Relaxed structures: Fm-3m Pt(111) on C2/m NbAs2(001)

12 cells of Pt(111) on 5 of NbAs2(001), with [11-2] along [100]; the film is strained by +1.9% and −2.9% in the plane and +0.8% along its normal. The learned potential PET-MAD placed the film on the substrate, for up to three pairs of terminations. DFT then relaxed up to 6 Å on each side of the interface, with the rest of the substrate held and the rest of the film rigid, and the same atoms of each slab alone.

The interface (As40Nb20Pt72), relaxed in r2SCAN+rVV10:
132
Lattice="0 9.3619 0 -8.5113 4.6809 0 0 0 40.32" pbc="T T F"
As -6.808 5.404 7.424
As -3.403 5.404 7.424
As -8.51 10.085 7.424
As -5.106 10.085 7.424
As -1.701 10.085 7.424
As -3.403 2.425 7.882
As -8.51 7.106 7.882
As -5.106 7.106 7.882
As -1.701 7.106 7.882
As -6.808 11.787 7.882
Nb -1.703 1.637 9.905
Nb -6.81 6.318 9.905
Nb -3.406 6.318 9.905
Nb -0.001 6.318 9.905
Nb -5.108 10.999 9.905
As -5.105 4.31 10.418
As -1.7 4.31 10.418
As -6.807 8.991 10.418
As -3.402 8.991 10.418
As -8.509 13.672 10.418
As -3.407 2.135 11.977
As -0.003 2.135 11.977
As -5.11 6.816 11.977
As -1.705 6.815 11.977
As -6.812 11.496 11.977
Nb -6.809 4.796 12.534
Nb -3.405 4.796 12.534
Nb 0 4.796 12.534
Nb -5.107 9.477 12.534
Nb -1.702 9.477 12.534
As -5.107 3.963 14.407
As -1.702 3.963 14.407
As -6.809 8.644 14.407
As -3.405 8.644 14.407
As 0 8.644 14.407
As -1.701 1.545 14.779
As -6.801 6.22 14.782
As -3.406 6.213 14.798
As 0.001 6.213 14.796
As -5.116 10.9 14.781
Nb -3.403 10.072 16.65
Nb -8.508 5.391 16.653
Nb -5.117 5.382 16.685
Nb -1.699 5.376 16.698
Nb -6.798 10.063 16.683
As -5.095 8.062 17.25
As -1.7 8.061 17.212
As -3.439 3.38 17.281
As -8.476 8.06 17.284
As -6.823 12.743 17.254
As -1.702 1.285 18.678
As -6.817 5.972 18.748
As -5.097 10.649 18.732
As -3.417 5.98 18.77
As -8.504 10.658 18.779
Nb -1.704 3.898 19.285
Nb -3.357 8.627 19.299
Nb -0.054 8.627 19.306
Nb -5.191 3.928 19.354
Nb -6.724 8.617 19.357
Pt -3.172 5.271 21.212
Pt -0.283 5.267 21.23
Pt -1.723 7.636 21.267
Pt -4.641 7.611 21.373
Pt -7.329 12.285 21.39
Pt -5.989 5.271 21.516
Pt -5.987 9.943 21.541
Pt -0.307 0.567 21.593
Pt -4.533 2.876 21.586
Pt -1.735 2.876 21.584
Pt -7.441 7.555 21.586
Pt -3.157 9.922 21.593
Pt -1.728 5.943 23.58
Pt -4.526 5.949 23.729
Pt -7.443 10.632 23.747
Pt -6.006 3.612 23.845
Pt -3.143 3.634 23.832
Pt -0.316 3.63 23.835
Pt -5.963 8.288 23.845
Pt -3.13 8.278 23.788
Pt -0.329 8.281 23.793
Pt -1.736 1.274 23.91
Pt -7.397 5.95 23.89
Pt -4.576 10.632 23.892
Pt -3.119 6.67 26.012
Pt -0.327 6.673 26.02
Pt -3.157 2.026 26.13
Pt -0.304 2.027 26.129
Pt -7.416 4.345 26.116
Pt -4.571 4.356 26.097
Pt -1.728 4.366 26.075
Pt -5.949 6.684 26.09
Pt -7.391 9.033 26.096
Pt -4.544 9.018 26.117
Pt -1.725 9.023 26.119
Pt -6.011 11.367 26.095
Pt -0.321 0.427 28.35
Pt -4.576 2.767 28.35
Pt -1.739 2.767 28.35
Pt -5.995 5.108 28.35
Pt -3.158 5.108 28.35
Pt -0.321 5.108 28.35
Pt -7.413 7.448 28.35
Pt -4.576 7.448 28.35
Pt -1.739 7.448 28.35
Pt -5.995 9.789 28.35
Pt -3.158 9.789 28.35
Pt -7.413 12.129 28.35
Pt -1.739 1.192 30.613
Pt -5.995 3.533 30.613
Pt -3.158 3.533 30.613
Pt -0.321 3.533 30.613
Pt -7.413 5.873 30.613
Pt -4.576 5.873 30.613
Pt -1.739 5.873 30.613
Pt -5.995 8.214 30.613
Pt -3.158 8.214 30.613
Pt -0.321 8.214 30.613
Pt -7.413 10.554 30.613
Pt -4.576 10.554 30.613
Pt -3.158 1.957 32.916
Pt -0.321 1.957 32.916
Pt -7.414 4.298 32.916
Pt -4.577 4.298 32.916
Pt -1.74 4.298 32.916
Pt -5.995 6.638 32.916
Pt -3.158 6.638 32.916
Pt -0.321 6.638 32.916
Pt -7.414 8.979 32.916
Pt -4.577 8.979 32.916
Pt -1.74 8.979 32.916
Pt -5.995 11.319 32.916

The strained slab of Fm-3m Pt(111) alone (Pt72), relaxed in r2SCAN+rVV10:
72
Lattice="0 9.3619 0 -8.5113 4.6809 0 0 0 25.6" pbc="T T F"
Pt -0.275 0.548 7.134
Pt -4.53 2.889 7.133
Pt -1.693 2.888 7.134
Pt -5.949 5.229 7.133
Pt -3.112 5.229 7.133
Pt -0.275 5.229 7.133
Pt -7.368 7.569 7.133
Pt -4.53 7.569 7.133
Pt -1.693 7.569 7.133
Pt -5.949 9.91 7.133
Pt -3.112 9.91 7.134
Pt -7.368 12.25 7.133
Pt -1.692 1.273 9.426
Pt -5.948 3.613 9.425
Pt -3.111 3.612 9.425
Pt -0.273 3.612 9.425
Pt -7.365 5.954 9.426
Pt -4.528 5.953 9.425
Pt -1.692 5.953 9.425
Pt -5.946 8.294 9.425
Pt -3.11 8.294 9.426
Pt -0.273 8.294 9.426
Pt -7.366 10.634 9.425
Pt -4.529 10.634 9.426
Pt -3.128 1.999 11.682
Pt -0.29 1.999 11.682
Pt -7.384 4.34 11.682
Pt -4.547 4.339 11.682
Pt -1.709 4.339 11.682
Pt -5.965 6.68 11.682
Pt -3.128 6.68 11.682
Pt -0.291 6.68 11.682
Pt -7.383 9.02 11.682
Pt -4.546 9.021 11.682
Pt -1.709 9.021 11.682
Pt -5.965 11.361 11.682
Pt -0.296 0.401 13.93
Pt -4.552 2.741 13.93
Pt -1.714 2.741 13.93
Pt -5.97 5.082 13.93
Pt -3.133 5.082 13.93
Pt -0.296 5.082 13.93
Pt -7.389 7.422 13.93
Pt -4.552 7.422 13.93
Pt -1.714 7.422 13.93
Pt -5.97 9.763 13.93
Pt -3.133 9.763 13.93
Pt -7.389 12.103 13.93
Pt -1.715 1.166 16.193
Pt -5.971 3.506 16.193
Pt -3.133 3.507 16.193
Pt -0.296 3.506 16.193
Pt -7.389 5.847 16.193
Pt -4.552 5.847 16.193
Pt -1.715 5.847 16.193
Pt -5.971 8.187 16.193
Pt -3.133 8.187 16.193
Pt -0.296 8.187 16.193
Pt -7.389 10.528 16.193
Pt -4.552 10.528 16.193
Pt -3.134 1.931 18.496
Pt -0.296 1.931 18.496
Pt -7.389 4.271 18.496
Pt -4.552 4.271 18.496
Pt -1.715 4.271 18.496
Pt -5.971 6.612 18.496
Pt -3.134 6.612 18.496
Pt -0.296 6.612 18.496
Pt -7.389 8.952 18.496
Pt -4.552 8.952 18.496
Pt -1.715 8.952 18.496
Pt -5.971 11.293 18.496

The interface (As40Nb20Pt72), relaxed in r2SCAN+rVV10:
132
Lattice="0 9.3619 0 -8.5113 4.6809 0 0 0 40.32" pbc="T T F"
As -3.404 3.138 7.354
As 0.001 3.138 7.354
As -5.106 7.819 7.354
As -1.702 7.819 7.354
As -6.808 12.5 7.354
Nb -1.701 1.639 8.745
Nb -6.808 6.32 8.745
Nb -3.404 6.32 8.745
Nb -8.51 11.001 8.745
Nb -5.106 11.001 8.745
As -5.103 4.295 9.299
As -1.699 4.295 9.299
As -6.806 8.976 9.299
As -3.401 8.976 9.299
As -8.508 13.657 9.299
As -3.404 2.13 10.844
As 0 2.13 10.844
As -5.107 6.811 10.844
As -1.702 6.811 10.844
As -6.809 11.492 10.844
Nb -6.808 4.801 11.436
Nb -3.404 4.801 11.436
Nb -8.51 9.482 11.436
Nb -5.106 9.482 11.436
Nb -1.701 9.482 11.436
As -5.107 3.963 13.301
As -1.702 3.963 13.301
As -6.809 8.644 13.301
As -3.405 8.644 13.301
As 0 8.644 13.301
As -1.702 1.551 13.688
As -6.809 6.232 13.688
As -3.405 6.232 13.688
As 0 6.232 13.688
As -5.107 10.912 13.688
Nb -0.016 0.717 15.545
Nb -5.088 5.398 15.544
Nb -1.692 5.372 15.574
Nb -6.809 10.043 15.574
Nb -3.412 10.053 15.574
As -6.806 12.737 16.144
As -3.399 3.372 16.178
As -0.009 3.38 16.25
As -1.704 8.053 16.177
As -5.095 8.059 16.252
As -6.811 6.015 17.529
As -1.744 1.269 17.602
As -3.369 5.95 17.6
As -8.503 10.608 17.617
As -5.118 10.611 17.612
Nb -5.129 3.929 18.172
Nb -8.496 13.292 18.172
Nb -1.72 3.935 18.314
Nb -3.392 8.614 18.319
Nb -6.811 8.711 18.395
As -3.496 2.563 19.778
As -1.614 7.237 19.779
As -6.812 11.874 19.754
As -8.456 5.849 19.947
As -5.159 5.853 19.943
Pt -0.008 3.492 20.288
Pt -5.104 8.178 20.291
Pt -6.816 10.037 21.282
Pt -5.332 3.491 21.432
Pt -8.306 12.856 21.426
Pt -1.063 5.699 21.555
Pt -4.056 10.393 21.552
Pt -2.449 3.467 21.729
Pt -6.803 5.914 21.682
Pt -2.673 8.157 21.721
Pt -1.282 1.116 21.868
Pt -3.823 5.8 21.865
Pt -6.806 8.886 23.669
Pt -8.153 11.237 23.787
Pt -5.443 11.238 23.798
Pt -6.803 4.232 23.856
Pt -1.055 4.233 23.883
Pt -8.212 6.612 23.911
Pt -5.392 6.613 23.912
Pt -4.035 8.921 23.891
Pt -2.618 1.891 24.025
Pt -4.011 4.203 23.988
Pt -2.475 6.572 24.019
Pt -1.085 8.877 23.982
Pt -6.806 7.368 26.131
Pt -6.811 12.019 26.141
Pt -4.015 2.648 26.229
Pt -1.123 2.666 26.199
Pt -8.212 5.008 26.206
Pt -5.414 5.01 26.206
Pt -2.542 4.978 26.212
Pt -3.974 7.341 26.196
Pt -1.09 7.32 26.227
Pt -8.196 9.681 26.151
Pt -5.408 9.68 26.154
Pt -2.552 9.658 26.214
Pt -1.153 1.084 28.454
Pt -5.409 3.425 28.454
Pt -2.572 3.425 28.454
Pt -6.827 5.765 28.454
Pt -3.99 5.765 28.454
Pt -1.153 5.765 28.454
Pt -8.246 8.106 28.454
Pt -5.409 8.106 28.454
Pt -2.572 8.106 28.454
Pt -6.827 10.446 28.454
Pt -3.99 10.446 28.454
Pt -8.246 12.787 28.454
Pt -2.572 1.85 30.717
Pt -6.827 4.19 30.717
Pt -3.99 4.19 30.717
Pt -1.153 4.19 30.717
Pt -8.246 6.53 30.717
Pt -5.409 6.53 30.717
Pt -2.572 6.53 30.717
Pt -6.827 8.871 30.717
Pt -3.99 8.871 30.717
Pt -1.153 8.871 30.717
Pt -8.246 11.211 30.717
Pt -5.409 11.211 30.717
Pt -3.991 2.615 33.02
Pt -1.154 2.615 33.02
Pt -8.246 4.955 33.02
Pt -5.409 4.955 33.02
Pt -2.572 4.955 33.02
Pt -6.828 7.295 33.02
Pt -3.991 7.295 33.02
Pt -1.154 7.295 33.02
Pt -8.246 9.636 33.02
Pt -5.409 9.636 33.02
Pt -2.572 9.636 33.02
Pt -6.828 11.976 33.02

The interface (As40Nb20Pt72), relaxed in r2SCAN+rVV10:
132
Lattice="0 9.3619 0 -8.5113 4.6809 0 0 0 38.4" pbc="T T F"
As -1.712 1.172 6.704
As -6.819 5.853 6.704
As -3.414 5.853 6.704
As -0.01 5.853 6.704
As -5.117 10.534 6.704
Nb -3.405 3.282 7.042
Nb 0 3.282 7.042
Nb -5.107 7.963 7.042
Nb -1.703 7.963 7.042
Nb -6.809 12.644 7.042
As -5.107 3.015 8.925
As -1.703 3.015 8.925
As -6.81 7.696 8.925
As -3.405 7.696 8.925
As -0.001 7.696 8.925
Nb -0.001 0.925 9.086
Nb -5.108 5.606 9.086
Nb -1.703 5.606 9.086
Nb -6.81 10.287 9.086
Nb -3.405 10.287 9.086
As -6.81 4.829 11.018
As -3.406 4.829 11.018
As -0.001 4.829 11.018
As -5.108 9.51 11.018
As -1.703 9.51 11.018
As -3.405 2.384 11.423
As 0 2.383 11.423
As -5.107 7.064 11.423
As -1.702 7.064 11.423
As -6.809 11.745 11.423
Nb -1.702 1.55 13.295
Nb -6.809 6.231 13.295
Nb -3.405 6.231 13.295
Nb 0 6.231 13.295
Nb -5.107 10.912 13.295
As -5.112 4.233 13.927
As -1.7 4.232 13.927
As -6.82 8.912 13.907
As -3.406 8.898 13.872
As -8.502 13.593 13.909
As -3.405 2.152 15.285
As -5.1 6.807 15.343
As -1.711 6.805 15.345
As -0.005 2.157 15.353
As -6.804 11.519 15.352
Nb -5.076 9.483 15.945
Nb -1.734 9.482 15.944
Nb -6.837 4.83 16.021
Nb -3.407 4.798 16.024
Nb -8.484 9.511 16.018
As -3.403 8.468 17.716
As -6.705 8.719 17.809
As -0.102 8.717 17.807
As -5.24 3.917 17.867
As -1.569 3.915 17.859
As -2.165 1.638 18.034
As -4.641 11.001 18.034
As -6.718 6.374 18.213
As -0.086 6.372 18.214
As -3.405 6.104 18.277
Pt -4.97 6.473 20.067
Pt -1.833 6.476 20.058
Pt -6.119 4.046 20.2
Pt -0.706 4.04 20.197
Pt -3.402 8.697 20.169
Pt -6.367 8.78 20.224
Pt -0.43 8.786 20.221
Pt -7.772 6.446 20.329
Pt -7.55 11.114 20.334
Pt -2.003 1.643 20.379
Pt -3.413 4.096 20.375
Pt -4.799 11.006 20.379
Pt -3.394 7.025 22.415
Pt -6.193 7.061 22.535
Pt -0.601 7.061 22.536
Pt -0.554 2.382 22.623
Pt -7.632 4.714 22.569
Pt -4.824 4.73 22.63
Pt -1.975 4.726 22.627
Pt -7.678 9.393 22.571
Pt -4.811 9.377 22.572
Pt -1.991 9.372 22.571
Pt -6.251 11.744 22.621
Pt -3.402 2.394 22.658
Pt -4.798 7.785 24.827
Pt -1.985 7.784 24.831
Pt -0.567 0.772 24.856
Pt -4.828 3.126 24.897
Pt -1.974 3.124 24.899
Pt -6.249 5.468 24.861
Pt -3.397 5.474 24.865
Pt -0.545 5.463 24.859
Pt -7.636 7.801 24.857
Pt -6.221 10.13 24.859
Pt -3.395 10.13 24.865
Pt -7.666 12.483 24.859
Pt -1.988 1.549 27.124
Pt -6.244 3.889 27.124
Pt -3.407 3.889 27.124
Pt -0.57 3.889 27.124
Pt -7.662 6.23 27.124
Pt -4.825 6.23 27.124
Pt -1.988 6.23 27.124
Pt -6.244 8.57 27.124
Pt -3.407 8.57 27.124
Pt -0.57 8.57 27.124
Pt -7.662 10.911 27.124
Pt -4.825 10.911 27.124
Pt -3.407 2.314 29.387
Pt -0.57 2.314 29.387
Pt -7.663 4.655 29.387
Pt -4.826 4.655 29.387
Pt -1.989 4.655 29.387
Pt -6.244 6.995 29.387
Pt -3.407 6.995 29.387
Pt -0.57 6.995 29.387
Pt -7.663 9.336 29.387
Pt -4.826 9.336 29.387
Pt -1.989 9.336 29.387
Pt -6.244 11.676 29.387
Pt -0.57 0.739 31.69
Pt -4.826 3.079 31.69
Pt -1.989 3.079 31.69
Pt -6.245 5.42 31.69
Pt -3.407 5.42 31.69
Pt -0.57 5.42 31.69
Pt -7.663 7.76 31.69
Pt -4.826 7.76 31.69
Pt -1.989 7.76 31.69
Pt -6.245 10.101 31.69
Pt -3.407 10.101 31.69
Pt -7.663 12.441 31.69
